Relaxed structures from a DFT study of a free-standing (110) film of 8 cation layers cut from cubic (Fm-3m) ZrO2; with 3 H2O taken up on each face per 36 Å² cell

They can include metastable forms, forms that only their symmetry keeps from distorting, and reference structures, such as a clean host or a free molecule. Many lattices were held, and may come from another functional. Learned potentials proposed many of the starting structures, and made any amorphous part.

A film (12 H, 38 O and 16 Zr atoms), relaxed in r2SCAN+rVV10:
66
Lattice="5.0797 0 0 0 7.1838 0 0 0 31.8" pbc="T T F"
H 1.732 1.176 7.034
O 2.273 1.997 6.979
H 1.578 2.678 7
H 4.197 2.958 7.016
H 0.506 6.34 7.08
O 4.839 3.475 7.521
O 0.592 7.128 7.625
H 3.102 1.611 8.495
H 2.942 5.534 8.766
O 3.641 1.478 9.312
O 3.651 5.522 9.425
Zr 0.005 3.514 9.492
O 1.114 5.179 9.596
Zr 0.128 7.125 9.592
O 1.096 1.827 9.764
O 3.832 3.428 11.1
O 1.436 7.027 11.229
Zr 2.519 1.725 11.312
Zr 2.512 5.281 11.348
O 3.952 0.067 11.443
O 1.361 3.602 11.606
O 3.784 5.161 13.013
O 1.25 1.575 13.051
Zr 0.008 3.537 13.183
Zr 5.073 7.146 13.173
O 3.763 1.932 13.27
O 1.258 5.507 13.306
O 1.264 3.423 14.839
O 3.815 7.015 14.813
Zr 2.543 1.78 14.974
Zr 2.53 5.373 14.979
O 1.285 0.136 15.18
O 3.813 3.737 15.152
O 3.826 1.66 16.621
O 1.275 5.242 16.651
Zr 0.004 0.013 16.83
Zr 5.071 3.606 16.823
O 1.278 1.964 16.99
O 3.806 5.555 16.965
O 3.8 3.471 18.499
O 1.224 7.047 18.534
Zr 2.536 1.833 18.628
Zr 2.55 5.441 18.622
O 3.792 0.221 18.751
O 1.247 3.817 18.787
O 3.909 5.379 20.193
O 1.417 1.729 20.36
Zr 5.063 0.069 20.488
Zr 5.055 3.697 20.454
O 3.982 1.949 20.573
O 1.3 5.548 20.701
O 3.641 7.152 22.038
Zr 2.672 1.853 22.207
O 3.656 3.8 22.201
Zr 2.549 5.467 22.313
O 1.114 3.456 22.379
O 1.107 0.314 22.489
H 0.405 3.442 23.038
H 0.567 0.183 23.306
O 3.137 1.853 24.174
O 2.305 5.504 24.284
H 3.049 2.641 24.72
H 4.276 0.624 24.765
H 1.664 6.022 24.79
H 4.124 6.306 24.802
O 4.818 6.987 24.821

A film (12 H, 38 O and 16 Zr atoms), relaxed in r2SCAN+rVV10:
66
Lattice="5.0797 0 0 0 7.1838 0 0 0 32" pbc="T T F"
O 2.888 5.427 7.026
H 0.849 6.673 7.002
H 3.383 4.583 7.053
H 3.598 6.092 7.117
H 4.75 2.465 7.201
O 0.171 7.102 7.535
O 4.459 3.2 7.753
H 2.009 5.247 8.437
H 3.075 1.396 8.501
O 1.425 5.168 9.247
O 3.29 0.915 9.307
Zr 0.043 7.054 9.548
Zr 0.006 3.607 9.629
O 0.901 1.783 9.842
O 3.993 5.377 9.826
O 3.619 3.21 10.988
O 1.252 6.82 11.249
Zr 2.408 1.613 11.286
Zr 2.631 5.26 11.343
O 1.157 3.763 11.519
O 3.788 0.075 11.582
O 1.275 1.569 13.02
O 3.828 5.061 12.998
Zr 0.007 7.118 13.178
Zr 0.111 3.51 13.315
O 3.848 1.935 13.397
O 1.277 5.49 13.481
O 3.882 6.962 14.845
O 1.381 3.362 14.913
Zr 2.686 1.755 15.075
Zr 2.587 5.362 15.054
O 1.37 0.174 15.28
O 3.927 3.765 15.255
O 3.91 1.617 16.719
O 1.388 5.208 16.744
Zr 0.146 0.036 16.925
Zr 0.046 3.611 16.945
O 3.922 5.612 17.085
O 1.343 2.013 17.156
O 3.817 3.484 18.52
O 1.309 7.039 18.602
Zr 2.652 5.464 18.682
Zr 2.545 1.856 18.824
O 3.816 0.223 18.979
O 1.288 3.914 19.004
O 1.245 1.715 20.419
O 3.692 5.213 20.481
Zr 4.944 0.179 20.716
Zr 0.088 3.716 20.657
O 3.789 2.157 20.752
O 1.072 5.765 21.019
O 3.437 0.01 22.16
O 1.451 3.599 22.174
Zr 2.543 5.369 22.372
Zr 2.579 1.923 22.453
O 0.746 0.879 22.696
O 3.963 3.808 22.752
H 0.531 0.399 23.502
H 4.547 3.73 23.562
O 1.918 5.776 24.25
O 2.709 1.877 24.466
H 2.209 6.512 24.8
H 1.056 2.888 24.884
H 0.84 4.397 24.948
H 3.388 2.308 24.998
O 0.346 3.552 24.974

A film (12 H, 38 O and 16 Zr atoms), relaxed in r2SCAN+rVV10:
66
Lattice="5.0797 0 0 0 7.1838 0 0 0 32.4" pbc="T T F"
H 2.529 1.907 6.986
O 2.648 1.041 7.387
H 4.661 0.26 7.516
H 1.744 0.654 7.522
H 4.703 4.412 7.638
O 0.292 7.047 8.04
O 4.555 3.576 8.094
H 3.247 1.455 8.891
H 2.019 5.076 8.946
O 1.448 5.064 9.722
O 3.73 1.504 9.758
Zr 5.042 3.46 10.033
Zr 0.064 7.078 10.069
O 1.155 1.796 10.207
O 4.022 5.386 10.275
O 1.384 6.872 11.638
Zr 2.483 1.692 11.748
O 3.794 3.275 11.675
Zr 2.668 5.268 11.803
O 1.259 3.734 11.949
O 3.92 0.169 11.959
O 1.329 1.581 13.451
O 3.891 5.184 13.456
Zr 0.085 3.542 13.672
Zr 0.024 7.148 13.674
O 3.905 1.917 13.901
O 1.331 5.526 13.859
O 1.333 3.399 15.311
O 3.862 6.986 15.319
Zr 2.637 1.801 15.503
Zr 2.56 5.387 15.495
O 1.319 0.2 15.686
O 3.872 3.792 15.68
O 3.855 1.652 17.163
O 1.341 5.235 17.162
Zr 0.089 0.067 17.344
Zr 0.001 3.64 17.36
O 3.879 5.631 17.526
O 1.302 2.047 17.556
O 3.799 3.508 18.961
O 1.294 7.08 18.992
Zr 2.604 5.495 19.12
Zr 2.508 1.88 19.232
O 3.792 0.25 19.404
O 1.266 3.924 19.42
O 1.203 1.73 20.835
O 3.667 5.25 20.908
Zr 4.895 0.199 21.15
Zr 0.041 3.734 21.058
O 3.745 2.175 21.175
O 1.059 5.794 21.393
O 3.396 0.034 22.597
O 1.397 3.627 22.584
Zr 2.493 5.393 22.787
Zr 2.527 1.951 22.869
O 0.707 0.889 23.117
O 3.909 3.833 23.166
H 0.483 0.425 23.93
H 4.491 3.75 23.977
O 1.845 5.788 24.66
O 2.646 1.912 24.883
H 2.137 6.519 25.216
H 0.995 2.905 25.299
H 3.324 2.344 25.414
O 0.283 3.568 25.387
H 0.776 4.413 25.356

A film (12 H, 38 O and 16 Zr atoms), relaxed in r2SCAN+rVV10:
66
Lattice="5.0797 0 0 0 7.1838 0 0 0 32.2" pbc="T T F"
H 3.084 4.459 7.002
O 2.328 5.071 7.093
H 4.897 2.801 7.241
H 1.531 4.523 7.196
H 1.253 6.966 7.327
O 4.758 3.661 7.658
O 0.794 0.401 7.909
H 1.825 2.033 8.613
H 3.061 5.549 8.573
O 1.701 2.58 9.403
O 3.669 5.645 9.352
Zr 0.006 0.013 9.706
Zr 5.031 3.73 9.691
O 4.133 1.8 9.917
O 1.089 5.398 9.928
O 1.373 0.374 11.177
O 3.768 3.937 11.338
Zr 2.644 1.957 11.37
Zr 2.425 5.517 11.477
O 3.857 7.031 11.625
O 1.231 3.487 11.67
O 3.749 2.025 13.117
O 1.195 5.679 13.107
Zr 5.04 3.646 13.3
Zr 4.948 0.083 13.39
O 1.168 1.674 13.54
O 3.744 5.272 13.555
O 3.685 0.219 14.996
O 1.174 3.816 14.966
Zr 2.383 1.828 15.178
Zr 2.474 5.409 15.162
O 3.701 3.414 15.367
O 1.144 7.005 15.359
O 1.162 1.969 16.831
O 3.684 5.563 16.839
Zr 4.924 3.555 17.02
Zr 5.015 7.158 17.037
O 3.714 1.567 17.233
O 1.145 5.164 17.2
O 1.207 0.11 18.642
O 3.71 3.71 18.66
Zr 2.409 5.3 18.806
Zr 2.502 1.737 18.9
O 1.21 3.357 19.08
O 3.737 6.886 19.093
O 3.774 1.896 20.529
O 1.324 5.535 20.573
Zr 4.969 7.047 20.722
Zr 0.108 3.424 20.83
O 1.233 1.444 20.86
O 3.921 5.008 21.028
O 1.598 3.581 22.282
O 3.633 7.168 22.272
Zr 2.495 1.651 22.509
Zr 2.55 5.368 22.494
O 4.246 2.798 22.799
O 1.133 6.921 22.846
H 4.369 3.347 23.587
H 0.526 7.016 23.626
O 3.338 4.979 24.291
O 2.223 1.718 24.543
H 3.798 5.596 24.873
H 4.08 0.856 25.005
H 2.365 2.577 24.961
O 4.877 0.307 25.108
H 0.554 0.92 25.198
